Relaxed surfaces of Ba2Zr7O16 (R-3)

Miller indices refer to the conventional cell with roughly a = 6.6 Å, c = 27.5 Å. A slab's termination, or an adsorbate's site, needn't be the most stable one. Unless it was free, the lattice is the bulk crystal's, which may come from another functional.

A (11-23) slab (6 Ba, 48 O and 21 Zr atoms), relaxed in r2SCAN:
75
Lattice="9.8072 0 0 2.1405 11.0168 0 0 0 23.9287" pbc="T T F"
O 4.835 10.545 7.926
O 8.555 2.145 7.96
O 10.082 9.589 7.956
O 5.613 0.943 8.072
O 7.207 8.2 8.122
O 3.936 6.42 8.399
O 3.287 3.563 8.481
O 6.222 4.365 8.515
Ba 1.399 1.676 8.589
Ba 2.87 8.959 8.558
Zr 7.605 0.467 8.741
Zr 5.903 6.64 8.904
Zr 5.045 2.658 9.05
Zr 2.277 5.278 9.032
Zr 9.049 8.149 8.983
Zr 8.154 3.808 9.114
O 10.865 7.022 9.071
Zr 6.341 10.28 9.056
O 10.267 4.145 9.194
O 7.949 6.072 9.457
O 5.305 8.499 9.721
O 9.27 0.16 9.92
O 3.802 1.156 9.859
O 8.445 10.076 9.908
O 7.017 2.141 10.008
O 2.688 5.21 10.947
O 5.665 6.289 10.939
O 8.832 7.838 11.041
O 4.933 3.158 11.163
O 8.078 4.136 11.161
O 3.22 9.251 11.43
O 6.157 10.167 11.504
O 1.678 1.201 11.551
Zr 7.691 6.15 11.607
Zr 5.018 8.404 11.792
Zr 3.684 1.328 11.909
Zr 0 0 11.964
Ba 0.716 3.601 11.976
Ba 11.231 7.415 11.952
Zr 8.264 9.689 12.02
Zr 6.929 2.612 12.136
Zr 4.257 4.867 12.322
O 5.791 0.85 12.424
O 10.27 9.816 12.378
O 8.728 1.766 12.498
O 3.87 6.881 12.768
O 7.015 7.859 12.766
O 3.116 3.179 12.887
O 6.283 4.728 12.99
O 9.26 5.807 12.981
O 4.931 8.875 13.92
O 3.503 0.941 14.021
O 2.677 10.857 14.008
O 8.146 9.861 14.07
O 6.643 2.518 14.208
O 3.998 4.944 14.472
O 1.68 6.872 14.734
Zr 3.794 7.209 14.815
Zr 5.607 0.737 14.873
Zr 2.899 2.868 14.945
O 1.083 3.995 14.858
Zr 9.671 5.738 14.897
Zr 6.902 8.359 14.879
Zr 6.045 4.377 15.025
Zr 4.342 10.55 15.188
Ba 10.548 9.341 15.34
Ba 9.077 2.058 15.37
O 5.725 6.652 15.414
O 8.661 7.453 15.447
O 8.011 4.596 15.53
O 4.741 2.817 15.807
O 6.335 10.073 15.857
O 7.112 0.472 16.002
O 1.865 1.427 15.973
O 3.393 8.871 15.968

A (11-23) slab with F added as an adsorbate (6 Ba, 1 F, 48 O and 21 Zr atoms, net moment 1 μB), relaxed in r2SCAN with the first 45 atoms held:
76
Lattice="9.8072 0 0 2.1405 11.0168 0 0 0 23.9287" pbc="T T F"
O 8.555 2.145 6.71
O 10.082 9.589 6.706
O 4.835 10.545 6.676
O 5.613 0.943 6.822
O 7.207 8.2 6.872
O 3.936 6.42 7.149
O 3.287 3.563 7.231
Ba 1.399 1.676 7.339
O 6.222 4.365 7.265
Ba 2.87 8.959 7.308
Zr 7.605 0.467 7.491
Zr 5.903 6.64 7.654
Zr 9.049 8.149 7.733
Zr 5.045 2.658 7.8
Zr 2.277 5.278 7.782
O 10.865 7.022 7.821
Zr 6.341 10.28 7.806
Zr 8.154 3.808 7.864
O 10.267 4.145 7.944
O 7.949 6.072 8.207
O 5.305 8.499 8.471
O 3.802 1.156 8.609
O 9.27 0.16 8.67
O 8.445 10.076 8.658
O 7.017 2.141 8.758
O 2.688 5.21 9.697
O 5.665 6.289 9.689
O 8.832 7.838 9.791
O 4.933 3.158 9.913
O 8.078 4.136 9.911
O 3.22 9.251 10.18
O 1.678 1.201 10.301
O 6.157 10.167 10.254
Zr 7.691 6.15 10.357
Zr 5.018 8.404 10.542
Zr 0 0 10.714
Zr 3.684 1.328 10.659
Ba 0.716 3.601 10.726
Ba 11.231 7.415 10.702
Zr 8.264 9.689 10.77
Zr 6.929 2.612 10.886
Zr 4.257 4.867 11.072
O 10.27 9.816 11.128
O 5.791 0.85 11.174
O 8.728 1.766 11.248
O 3.891 6.881 11.503
O 6.984 7.879 11.498
O 3.133 3.15 11.625
O 6.257 4.706 11.742
O 9.216 5.815 11.733
O 4.882 8.896 12.67
O 3.512 0.91 12.785
O 8.109 9.879 12.823
O 2.654 10.873 12.83
O 6.68 2.509 12.959
O 3.936 4.946 13.207
O 1.7 6.952 13.348
O 1.068 3.905 13.471
Zr 3.733 7.19 13.532
Zr 5.638 0.792 13.58
Zr 6.897 8.312 13.596
Zr 2.873 2.875 13.653
Zr 6.032 4.405 13.776
Zr 9.712 5.714 13.798
Zr 4.441 10.489 14.03
O 5.703 6.62 14.124
O 8.614 7.464 14.14
Ba 9.023 2.131 14.295
O 7.965 4.582 14.271
Ba 10.462 9.254 14.345
O 4.735 2.813 14.512
O 1.808 1.389 14.679
O 3.346 8.892 14.722
O 6.303 9.989 14.675
O 7.091 0.473 14.772
F 10.381 5.761 15.667

A (11-23) slab with F added as an adsorbate (6 Ba, 1 F, 48 O and 21 Zr atoms, net moment 1 μB), relaxed in r2SCAN with the first 45 atoms held:
76
Lattice="9.8072 0 0 2.1405 11.0168 0 0 0 23.9287" pbc="T T F"
O 8.555 2.145 6.71
O 10.082 9.589 6.706
O 4.835 10.545 6.676
O 5.613 0.943 6.822
O 7.207 8.2 6.872
O 3.936 6.42 7.149
O 3.287 3.563 7.231
Ba 1.399 1.676 7.339
O 6.222 4.365 7.265
Ba 2.87 8.959 7.308
Zr 7.605 0.467 7.491
Zr 5.903 6.64 7.654
Zr 9.049 8.149 7.733
Zr 5.045 2.658 7.8
Zr 2.277 5.278 7.782
O 10.865 7.022 7.821
Zr 6.341 10.28 7.806
Zr 8.154 3.808 7.864
O 10.267 4.145 7.944
O 7.949 6.072 8.207
O 5.305 8.499 8.471
O 3.802 1.156 8.609
O 9.27 0.16 8.67
O 8.445 10.076 8.658
O 7.017 2.141 8.758
O 2.688 5.21 9.697
O 5.665 6.289 9.689
O 8.832 7.838 9.791
O 4.933 3.158 9.913
O 8.078 4.136 9.911
O 3.22 9.251 10.18
O 1.678 1.201 10.301
O 6.157 10.167 10.254
Zr 7.691 6.15 10.357
Zr 5.018 8.404 10.542
Zr 0 0 10.714
Zr 3.684 1.328 10.659
Ba 0.716 3.601 10.726
Ba 11.231 7.415 10.702
Zr 8.264 9.689 10.77
Zr 6.929 2.612 10.886
Zr 4.257 4.867 11.072
O 10.27 9.816 11.128
O 5.791 0.85 11.174
O 8.728 1.766 11.248
O 3.852 6.885 11.5
O 6.996 7.86 11.502
O 3.164 3.172 11.73
O 6.283 4.734 11.739
O 9.237 5.847 11.726
O 3.584 0.744 12.707
O 4.894 8.843 12.687
O 8.069 9.885 12.83
O 2.668 10.769 12.816
O 6.774 2.552 12.934
O 4.015 5.018 13.189
O 0.925 3.989 13.405
Zr 5.642 0.898 13.528
O 1.675 6.885 13.467
Zr 3.772 7.16 13.518
Zr 9.647 5.75 13.636
Zr 6.869 8.35 13.633
Zr 6.061 4.411 13.773
Zr 2.822 3.167 13.909
Zr 4.48 10.658 13.919
Ba 10.411 9.362 14.119
Ba 9.075 2.094 14.217
O 5.701 6.644 14.176
O 8.629 7.461 14.2
O 8 4.626 14.32
O 4.83 2.793 14.418
O 7.081 0.507 14.724
O 1.885 1.502 14.655
O 3.262 8.991 14.653
O 6.208 9.913 14.741
F 2.669 4.35 15.481

A (11-23) slab with F added as an adsorbate (6 Ba, 1 F, 48 O and 21 Zr atoms, net moment 1 μB), relaxed in r2SCAN with the first 45 atoms held:
76
Lattice="9.8072 0 0 2.1405 11.0168 0 0 0 23.9287" pbc="T T F"
O 8.555 2.145 6.71
O 10.082 9.589 6.706
O 4.835 10.545 6.676
O 5.613 0.943 6.822
O 7.207 8.2 6.872
O 3.936 6.42 7.149
O 3.287 3.563 7.231
Ba 1.399 1.676 7.339
O 6.222 4.365 7.265
Ba 2.87 8.959 7.308
Zr 7.605 0.467 7.491
Zr 5.903 6.64 7.654
Zr 9.049 8.149 7.733
Zr 5.045 2.658 7.8
Zr 2.277 5.278 7.782
O 10.865 7.022 7.821
Zr 6.341 10.28 7.806
Zr 8.154 3.808 7.864
O 10.267 4.145 7.944
O 7.949 6.072 8.207
O 5.305 8.499 8.471
O 3.802 1.156 8.609
O 9.27 0.16 8.67
O 8.445 10.076 8.658
O 7.017 2.141 8.758
O 2.688 5.21 9.697
O 5.665 6.289 9.689
O 8.832 7.838 9.791
O 4.933 3.158 9.913
O 8.078 4.136 9.911
O 3.22 9.251 10.18
O 1.678 1.201 10.301
O 6.157 10.167 10.254
Zr 7.691 6.15 10.357
Zr 5.018 8.404 10.542
Zr 0 0 10.714
Zr 3.684 1.328 10.659
Ba 0.716 3.601 10.726
Ba 11.231 7.415 10.702
Zr 8.264 9.689 10.77
Zr 6.929 2.612 10.886
Zr 4.257 4.867 11.072
O 10.27 9.816 11.128
O 5.791 0.85 11.174
O 8.728 1.766 11.248
O 3.878 6.876 11.484
O 7.021 7.882 11.522
O 3.11 3.191 11.617
O 9.237 5.813 11.727
O 6.291 4.649 11.75
O 4.917 8.879 12.705
O 2.741 10.822 12.734
O 3.535 0.968 12.757
O 8.166 9.895 12.846
O 6.692 2.417 13.011
O 4.001 4.96 13.207
O 1.652 6.89 13.448
Zr 5.446 0.741 13.482
Zr 3.816 7.165 13.548
O 1.072 4.035 13.607
Zr 9.654 5.771 13.643
Zr 6.87 8.384 13.634
Zr 2.916 2.962 13.684
Zr 6.081 4.374 13.796
O 5.781 6.613 14.121
Zr 4.182 10.532 14.118
O 8.638 7.475 14.207
Ba 10.615 9.322 14.193
Ba 9.211 2.047 14.281
O 8.024 4.585 14.301
O 4.767 2.87 14.533
O 6.321 10.136 14.593
O 1.995 1.554 14.698
O 3.474 8.677 14.78
O 6.984 0.644 14.902
F 2.414 10.887 15.434

A (11-23) slab (8 Ba, 64 O and 28 Zr atoms), relaxed in r2SCAN+rVV10:
100
Lattice="9.7869 0 0 2.1331 10.9868 0 0 0 26.9471" pbc="T T F"
O 8.547 2.126 7.946
O 4.802 10.481 7.94
O 5.624 0.956 8.012
O 10.022 9.54 7.963
O 7.138 8.224 8.181
O 3.284 3.546 8.447
O 3.935 6.411 8.376
O 6.213 4.37 8.502
Ba 1.4 1.67 8.555
Ba 2.843 8.918 8.565
Zr 7.555 0.461 8.699
Zr 5.891 6.607 8.946
Zr 5.044 2.647 8.998
Zr 2.293 5.271 9.004
Zr 9.011 8.105 9.019
Zr 8.157 3.818 9.078
O 10.256 4.144 9.141
O 10.837 7.002 9.092
Zr 6.289 10.174 9.082
O 7.954 6.079 9.441
O 3.819 1.138 9.833
O 5.246 8.465 9.804
O 9.272 0.107 9.868
O 8.388 10.07 9.932
O 7.002 2.118 9.975
O 2.732 5.224 10.908
O 5.635 6.252 10.948
O 4.954 3.159 11.097
O 8.084 4.117 11.103
O 8.811 7.843 11.065
O 1.651 1.225 11.486
O 3.208 9.221 11.523
O 6.105 10.149 11.553
Zr 7.72 6.121 11.706
Zr 9.773 0.004 11.858
Zr 3.64 1.352 11.851
Ba 0.727 3.659 11.924
Ba 1.429 7.349 11.946
Zr 5.018 8.356 11.88
Zr 8.185 9.639 12.026
Zr 6.903 2.653 12.051
Zr 4.33 4.872 12.276
O 8.689 1.753 12.388
O 10.196 9.836 12.38
O 5.717 0.866 12.456
O 3.16 3.205 12.806
O 3.915 6.832 12.83
O 6.969 7.841 12.789
O 6.338 4.717 12.93
O 9.234 5.81 12.98
O 3.449 0.984 14.017
O 2.686 10.877 13.967
O 6.627 2.495 14.141
O 8.005 9.855 14.117
O 4.951 8.846 14.158
O 4.07 4.834 14.491
O 1.098 3.947 14.559
O 1.724 6.851 14.567
Zr 5.457 0.828 14.671
Zr 2.884 3.047 14.896
Zr 3.735 7.048 14.921
Ba 9.06 2.042 15.023
Ba 10.491 9.338 15.001
Zr 6.147 4.348 15.096
Zr 9.801 5.697 15.089
Zr 6.902 8.331 15.067
Zr 4.2 10.566 15.242
O 5.815 6.538 15.394
O 8.712 7.466 15.424
O 8.136 4.475 15.461
O 1.703 1.584 15.844
O 4.833 2.541 15.85
O 3.109 8.845 15.882
O 7.055 0.477 16.039
O 6.285 10.436 15.999
O 2.785 3.583 16.972
O 3.532 6.617 17.015
O 5.968 4.563 17.115
O 10.302 5.594 17.079
O 6.674 8.222 17.143
O 3.966 10.609 17.506
O 9.318 1.556 17.806
Zr 7.494 0.429 17.943
Zr 1.63 1.883 17.869
Zr 4.743 3.053 17.949
Zr 5.631 6.513 17.865
Zr 2.909 8.582 17.928
O 10.87 9.685 17.855
Zr 6.029 10.08 18.001
Zr 2.232 5.24 18.248
O 3.574 1.33 18.445
Ba 8.387 4.031 18.392
Ba 9.077 7.769 18.382
O 6.503 2.155 18.5
O 7.985 10.276 18.571
O 4.782 8.463 18.766
O 4.162 4.744 18.936
O 1.24 3.574 19.001
O 7.118 6.207 19.007
O 1.898 7.147 18.984

A (12-35) slab (12 Ba, 96 O and 42 Zr atoms), relaxed in r2SCAN+rVV10:
150
Lattice="9.7869 0 0 2.1331 16.9624 0 0 0 29.5085" pbc="T T F"
O 5.042 15.442 7.867
O 7.142 13.035 8.495
Ba 3.113 14.348 8.792
O 3.876 11.853 9.062
Zr 6.293 15.667 9.252
O 4.036 0.658 9.466
O 8.574 7.547 9.467
O 10.767 12.633 9.48
O 6.236 9.818 9.583
Zr 5.834 11.973 9.635
Zr 8.823 13.287 9.612
O 5.648 6.423 9.692
O 3.278 9.074 9.69
O 8.339 15.3 9.766
O 2.663 4.988 9.909
Zr 2.258 10.817 9.894
O 7.926 4.041 10.083
Ba 1.409 7.194 10.138
O 5.318 14.018 10.198
Zr 8.149 9.349 10.317
O 10.232 9.789 10.258
Zr 5.044 8.213 10.395
O 7.928 11.63 10.446
O 5.086 2.98 10.544
Zr 7.563 6.019 10.483
Ba 0.723 3.512 10.739
O 1.688 1.061 11.121
Zr 4.153 4.832 11.09
Zr 3.773 1.336 11.282
Zr 6.897 2.856 11.396
O 6.988 7.877 11.447
O 3.826 6.922 11.461
O 8.81 13.652 11.616
O 3.205 15.182 11.585
O 6.158 16.044 11.565
O 8.704 1.761 11.73
O 9.287 5.903 11.678
O 5.58 12.043 11.707
O 2.691 11.145 11.769
Zr 0.158 0.079 11.963
O 3.091 3.286 12.036
O 6.318 4.953 11.964
O 5.795 0.922 12.094
Zr 8.229 15.671 12.076
Zr 5.044 14.354 12.232
O 8.088 9.995 12.272
O 10.252 15.933 12.3
O 4.957 9.109 12.37
Ba 11.22 13.415 12.456
Zr 7.667 12.091 12.567
O 1.66 7.271 13.073
Ba 10.51 9.747 13.101
Zr 4.321 11.023 13.197
O 6.91 13.977 13.224
Zr 3.646 7.474 13.407
Zr 6.895 8.75 13.424
O 3.883 13.057 13.405
O 6.643 2.889 13.455
O 3.982 5.231 13.479
O 3.463 1.355 13.643
O 1.074 4.321 13.641
Zr 9.778 6.123 13.655
O 9.238 12.023 13.792
O 0.577 0.292 13.86
O 8.677 7.92 13.893
O 6.323 10.955 13.928
O 3.145 9.472 14.006
Zr 2.889 3.507 14.113
Zr 6.05 4.825 14.078
O 5.708 7.081 14.125
O 8.032 16.194 14.076
Zr 5.445 1.29 14.27
Ba 9.083 2.588 14.399
O 8.075 5.067 14.395
O 4.948 15.269 14.358
O 1.712 13.394 15.113
Ba 10.491 15.874 15.109
Zr 2.209 0.209 15.238
O 4.838 3.192 15.151
O 1.755 2.268 15.432
O 4.079 11.381 15.383
Zr 3.737 13.637 15.431
Zr 6.898 14.954 15.395
O 6.642 8.989 15.503
O 7.077 1.207 15.649
O 3.464 7.506 15.58
O 10.897 10.541 15.616
O 10.336 6.438 15.717
O 4.191 0.144 15.865
Zr 9.796 12.339 15.853
O 8.713 14.141 15.868
O 5.804 13.23 16.03
O 5.904 5.404 16.104
Zr 2.892 9.712 16.085
Zr 6.141 10.987 16.101
O 3.144 15.573 16.053
O 2.877 4.485 16.285
Zr 5.466 7.438 16.312
Ba 9.063 8.715 16.408
O 8.127 11.19 16.435
Zr 2.12 6.37 16.942
Ba 8.353 5.046 17.052
O 4.83 9.353 17.139
O 9.322 2.528 17.208
O 1.699 8.466 17.237
Zr 4.743 4.108 17.277
O 1.859 0.577 17.415
Zr 1.558 2.791 17.432
Zr 7.496 1.42 17.545
O 3.468 13.509 17.544
O 6.696 15.176 17.473
O 7.096 7.316 17.739
O 4.207 6.418 17.801
O 10.287 12.558 17.83
O 10.87 16.701 17.779
O 3.629 2.418 17.943
O 6.582 3.279 17.923
O 0.976 4.809 17.893
O 5.961 11.54 18.048
O 2.799 10.584 18.062
Zr 2.89 15.606 18.113
Zr 3.881 0.163 18.227
O 5.966 0.438 18.387
Zr 5.634 13.63 18.419
Ba 9.064 14.949 18.77
Zr 2.224 12.442 19.026
O 4.701 15.481 18.964
O 1.859 6.832 19.062
Zr 4.743 10.248 19.114
Zr 1.638 9.112 19.191
O 4.469 4.443 19.311
O 9.342 8.673 19.251
Ba 8.378 11.267 19.37
O 1.861 14.421 19.426
Zr 7.529 7.644 19.614
O 7.124 13.473 19.6
O 1.448 3.161 19.742
O 6.509 9.387 19.819
O 4.139 12.038 19.816
Zr 0.964 5.174 19.897
Zr 3.953 6.488 19.873
O 3.551 8.643 19.926
O 3.618 0.841 20.042
O 8.807 5.828 20.028
O 10.999 10.914 20.042
Zr 3.494 2.794 20.256
O 5.911 6.608 20.446
Ba 6.674 4.113 20.716
O 2.645 5.427 21.014
O 4.745 3.02 21.641

A (0001) slab (4 Ba, 32 O and 14 Zr atoms), relaxed in r2SCAN+rVV10:
50
Lattice="6.4617 0 0 -3.2308 5.596 0 0 0 32.3021" pbc="T T F"
O -1.079 1.906 7.802
O 2.15 3.673 7.802
O -2.675 5.586 8.097
Zr 1.409 5.588 8.446
Zr 0.97 2.007 8.485
Zr 4.198 3.567 8.486
O 3.087 1.507 8.773
O -0.145 4.07 8.779
O 1.65 5.595 10.388
O 0.802 1.615 10.453
O 4.019 3.956 10.454
Ba 3.229 1.786 11.517
Ba -0.002 3.793 11.503
Zr -3.196 5.589 11.693
O -0.836 1.496 12.82
O 2.345 4.117 12.82
O -1.482 5.564 12.823
O 3.236 1.859 14.236
O 0.004 3.727 14.269
Zr -1.181 2.071 14.746
Zr 2.028 3.519 14.745
Zr -0.822 5.582 14.772
O 4.634 0.071 15.329
O 0.985 1.538 15.325
O 4.085 3.974 15.32
O -0.973 2.185 16.915
O 1.839 3.651 16.911
O -0.842 5.345 16.92
Zr 4.446 0.203 17.496
Zr 1.193 1.652 17.494
Zr 4.065 3.737 17.468
O 3.237 1.864 18.004
O -3.223 5.592 17.971
O 0.848 2.227 19.42
O -1.737 3.755 19.417
O 0.898 5.201 19.42
Zr -0.023 3.73 20.548
Ba 3.244 1.937 20.723
Ba 3.245 5.526 20.738
O -0.79 2.107 21.787
O -0.776 5.362 21.786
O 1.593 3.723 21.852
O 3.387 2.215 23.467
O 3.388 5.249 23.461
Zr 2.275 0.155 23.754
Zr -0.959 1.716 23.755
Zr 1.833 3.73 23.794
O -0.544 3.733 24.144
O 4.323 0.05 24.438
O 1.09 1.817 24.438

A (11-23) slab (12 Ba, 96 O and 42 Zr atoms), relaxed in r2SCAN+rVV10 with the first 50 atoms held:
150
Lattice="9.7869 0 0 2.1331 10.9868 0 0 0 33.0324" pbc="T T F"
O 3.473 0.969 14.005
O 2.694 10.908 13.985
O 6.614 2.516 14.099
O 4.964 8.867 14.121
O 8.016 9.845 14.092
O 4.033 4.844 14.533
O 1.113 3.948 14.616
O 1.699 6.877 14.568
Zr 5.517 0.816 14.738
Zr 2.914 3.032 14.948
Zr 3.706 7.071 14.927
Ba 9.066 2.04 14.991
Zr 9.787 5.7 14.995
Zr 6.873 8.369 15.042
Ba 10.508 9.361 14.999
Zr 6.081 4.33 15.062
Zr 4.27 10.585 15.252
O 8.088 4.524 15.422
O 8.674 7.453 15.374
O 5.754 6.557 15.457
O 1.77 1.556 15.898
O 4.823 2.534 15.868
O 3.173 8.885 15.89
O 7.093 0.493 16.004
O 6.314 10.432 15.985
O 10.348 5.622 17.028
O 3.473 6.669 17.047
O 5.883 4.558 17.135
O 6.614 8.217 17.142
O 2.831 3.581 17.164
O 9.353 1.591 17.61
O 4.033 10.545 17.576
O 10.9 9.648 17.659
Zr 5.517 6.517 17.781
Zr 7.654 0.414 18.038
Zr 1.573 1.784 17.97
Ba 8.375 4.074 18.041
Ba 9.066 7.741 18.034
Zr 2.914 8.733 17.991
Zr 4.74 3.083 18.084
Zr 6.081 10.031 18.105
Zr 2.137 5.298 18.294
O 6.541 2.167 18.417
O 3.621 1.27 18.499
O 8.088 10.224 18.465
O 1.04 3.598 18.933
O 1.77 7.257 18.94
O 4.823 8.234 18.911
O 4.181 5.146 19.028
O 7.093 6.193 19.047
O 8.549 2.131 7.946
O 4.8 10.487 7.946
O 5.623 0.958 8.008
O 10.026 9.543 7.952
O 7.138 8.22 8.171
O 3.277 3.548 8.447
O 3.926 6.412 8.373
O 6.208 4.372 8.5
Ba 1.4 1.668 8.569
Ba 2.843 8.923 8.56
Zr 7.562 0.46 8.697
Zr 5.883 6.611 8.936
Zr 5.036 2.642 8.996
Zr 2.284 5.271 9.001
Zr 9.007 8.113 9.009
Zr 8.148 3.819 9.077
O 10.833 7.004 9.088
Zr 6.29 10.183 9.089
O 10.251 4.148 9.15
O 7.944 6.081 9.444
O 3.825 1.139 9.842
O 5.245 8.463 9.796
O 9.273 0.111 9.869
O 8.395 10.069 9.916
O 6.994 2.124 9.962
O 2.723 5.218 10.91
O 5.627 6.252 10.942
O 4.94 3.162 11.106
O 8.073 4.122 11.107
O 8.803 7.844 11.058
O 1.666 1.227 11.489
O 3.215 9.221 11.519
O 6.113 10.141 11.537
Zr 7.705 6.129 11.683
Zr 0.004 0.006 11.872
Zr 3.659 1.348 11.878
Ba 0.735 3.642 11.924
Ba 1.429 7.367 11.921
Zr 5.022 8.355 11.876
Zr 6.898 2.643 12.033
Zr 8.196 9.654 12.021
Zr 4.308 4.873 12.278
O 5.742 0.854 12.432
O 8.689 1.753 12.363
O 10.211 9.837 12.362
O 3.906 6.832 12.842
O 6.963 7.824 12.791
O 3.163 3.205 12.853
O 6.305 4.746 12.942
O 9.257 5.797 12.948
O 8.183 0.318 20.085
O 1.349 1.368 20.09
O 4.49 2.91 20.18
O 2.824 9.278 20.241
O 5.881 10.27 20.191
O 1.912 5.261 20.601
O 8.752 4.362 20.669
O 9.363 7.265 20.671
Zr 3.346 1.242 20.755
Zr 0.756 3.472 20.999
Zr 1.591 7.447 21.012
Ba 6.919 2.473 21.108
Ba 8.358 9.734 21.111
Zr 3.995 4.766 21.154
Zr 7.649 6.108 21.16
Zr 4.765 8.746 21.156
Zr 11.869 10.972 21.349
O 5.988 4.887 21.544
O 3.674 6.961 21.495
O 6.572 7.88 21.513
O 9.368 1.992 21.925
O 2.714 2.953 21.927
O 10.771 9.258 21.974
O 4.931 0.896 22.122
O 4.16 10.849 22.091
O 10.447 3.99 23.071
O 1.392 7.032 23.116
O 3.829 4.975 23.191
O 8.167 6.004 23.163
O 4.542 8.638 23.237
O 9.497 0.034 23.588
O 7.189 1.967 23.882
Zr 3.497 6.919 23.943
O 8.741 10.097 23.944
Zr 5.369 0.844 24.031
Zr 9.292 2.296 23.955
Zr 2.617 3.473 24.036
Zr 10.567 8.988 24.023
Zr 3.904 10.491 24.097
Zr 9.879 5.655 24.335
O 1.446 1.743 24.533
Ba 6.254 4.447 24.464
Ba 6.944 8.178 24.472
O 4.376 2.567 24.586
O 5.861 10.69 24.66
O 2.649 8.881 24.861
O 2.031 5.157 25.024
O 8.891 3.983 25.087
O 4.986 6.614 25.087
O 9.548 7.558 25.081

A (11-26) slab (8 Ba, 64 O and 28 Zr atoms), relaxed in r2SCAN+rVV10:
100
Lattice="11.1919 0 0 3.7306 11.1184 0 0 0 26.8075" pbc="T T F"
O 7.549 5.128 7.72
O 3.981 4.017 7.831
O 11.374 4.803 7.88
Zr 2.069 4.342 8.486
Zr 9.335 4.247 8.615
Zr 5.877 4.323 8.601
O 9.411 9.182 9.023
Ba 11.294 7.446 9.097
Ba 7.507 7.557 9.098
O 7.64 3.18 9.29
O 2.408 6.104 9.267
O 5.301 8.983 9.325
O 13.52 8.991 9.287
O 5.337 6.072 9.412
O 10.364 2.773 9.459
Zr 3.837 7.649 9.604
O 3.342 0.755 9.663
O 9.389 5.676 9.921
O 7.357 0.46 9.987
O 1.977 3.341 10.195
O 11.243 0.191 10.308
O 5.379 3.327 10.389
Zr 12.94 10.609 10.402
Zr 5.742 10.628 10.488
Zr 9.507 10.248 10.611
Zr 3.705 2.231 11.022
O 11.316 9.297 10.965
O 7.497 9.571 11.038
Zr 7.2 2.245 11.086
Zr 11.227 2.214 11.141
O 9.234 1.387 11.503
O 3.782 7.438 11.528
O 5.295 1.027 11.751
O 2.064 1.264 11.898
O 7.814 4.018 12.039
Ba 1.889 5.437 12.039
O 10.91 6.89 12.039
O 7.853 7.002 12.019
O 10.862 4.006 12.092
Ba 5.623 5.486 12.097
Zr 9.337 5.523 12.09
O 13.305 9.923 12.321
O 5.31 9.85 12.467
O 3.712 3.578 12.653
O 9.445 9.525 12.776
Zr 11.458 8.62 12.942
Zr 7.314 8.76 12.924
O 7.389 1.454 13.165
O 11.083 1.471 13.233
Zr 3.802 8.543 13.312
Zr 9.255 0.551 13.495
O 5.668 7.64 13.642
O 13.166 7.622 13.574
Zr 5.743 0.333 13.883
Zr 1.6 0.473 13.866
O 7.343 10.686 14.031
O 9.345 5.516 14.154
O 11.477 10.362 14.34
O 3.483 10.289 14.487
Zr 3.72 3.57 14.718
Ba 7.434 3.607 14.71
O 2.195 5.087 14.715
O 5.205 2.091 14.789
O 2.148 2.204 14.768
Ba 11.169 3.656 14.768
O 5.243 5.076 14.768
O 10.993 7.829 14.91
O 7.763 8.066 15.056
O 9.275 1.655 15.28
O 3.823 7.707 15.305
Zr 5.857 6.848 15.721
Zr 13.023 6.879 15.666
Zr 9.352 6.862 15.786
O 9.291 10.641 15.769
O 5.472 10.915 15.842
Zr 7.281 9.963 16.197
Zr 11.046 9.584 16.32
O 7.678 5.766 16.419
Zr 3.848 9.603 16.405
O 13.006 8.903 16.5
O 11.081 5.753 16.613
O 5.701 8.633 16.82
O 3.668 3.417 16.886
O 9.716 8.339 17.144
Zr 9.22 1.444 17.203
O 2.693 6.32 17.348
O 7.72 3.021 17.395
O 7.756 0.111 17.483
O 10.729 0.102 17.52
O 10.65 2.989 17.54
O 5.417 5.913 17.518
Ba 5.55 1.536 17.71
Ba 1.763 1.647 17.711
O 7.377 11.03 17.784
Zr 3.722 4.846 18.192
Zr 7.18 4.77 18.206
Zr 10.988 4.751 18.322
O 1.683 4.29 18.928
O 9.077 5.076 18.977
O 5.508 3.965 19.087

A (01-15) slab (6 Ba, 48 O and 21 Zr atoms), relaxed in r2SCAN+rVV10:
75
Lattice="6.4617 0 0 3.2308 12.9943 0 0 0 29.5991" pbc="T T F"
O 5.532 5.216 7.729
Ba 6.441 3.061 8.085
O 4.734 8.107 8.726
O 2.218 3.743 8.861
Zr 5.602 6.27 9.27
O 7.637 6.728 9.661
Zr 4.767 9.261 10.22
O 6.434 4.5 10.257
O 6.721 9.78 10.32
Zr 2.083 4.772 10.407
O 5.707 1.834 10.511
O 4.064 5.612 10.66
O 4.036 11.302 10.667
Zr 0.171 0.197 11.172
Zr 7.63 8.134 11.192
O 5.61 7.625 11.31
O 3.206 8.544 11.419
O 3.245 3.39 11.628
Zr 5.313 3.626 11.669
O 1.852 0.819 11.822
Ba 6.537 11.66 12.15
O 1.864 6.339 12.241
Zr 4.036 6.787 12.512
O 7.32 3.567 12.638
O 8.825 12.799 12.78
O 7.393 9.215 12.973
O 5.419 5.232 13.136
Zr 2.434 2.275 13.179
O 4.666 2.602 13.53
Ba 3.238 10.311 13.498
O 4.67 8.183 13.91
Zr 7.667 5.268 13.957
O 3.247 0.53 14.131
O 3.246 5.809 14.261
O 5.659 10.947 14.566
Zr 5.218 0.74 14.709
O 0.827 1.415 14.723
Zr 6.462 8.978 14.8
O 2.404 3.546 14.876
Zr 4.475 4.221 14.89
O 7.264 7.008 15.033
O 3.216 12.146 15.338
O 6.446 4.431 15.468
Zr 5.256 12.687 15.642
O 8.254 9.773 15.689
O 5.027 2.359 16.069
Ba 3.224 7.645 16.101
Zr 0.797 2.687 16.42
O 7.505 12.724 16.463
O 5.53 8.74 16.626
O 4.099 5.157 16.819
O 2.372 1.394 16.961
Zr 8.887 11.169 17.087
Ba 6.386 6.296 17.449
O 4.597 11.616 17.358
O 1.379 4.142 17.778
Zr 4.38 1.336 17.93
O 6.448 1.571 17.971
O 3.256 9.412 18.18
O 7.313 10.331 18.289
Zr 3.06 4.765 18.427
Zr 5.294 9.822 18.407
O 2.425 6.653 18.932
O 8.859 12.343 18.939
O 3.986 3.127 19.088
Zr 1.147 0.19 19.192
O 3.259 0.461 19.342
O 6.203 8.176 19.279
Zr 8.156 8.695 19.379
O 5.287 11.228 19.938
Zr 7.322 11.685 20.329
O 1.012 1.218 20.738
O 8.189 9.849 20.873
Ba 3.252 1.9 21.514
O 7.391 12.74 21.87
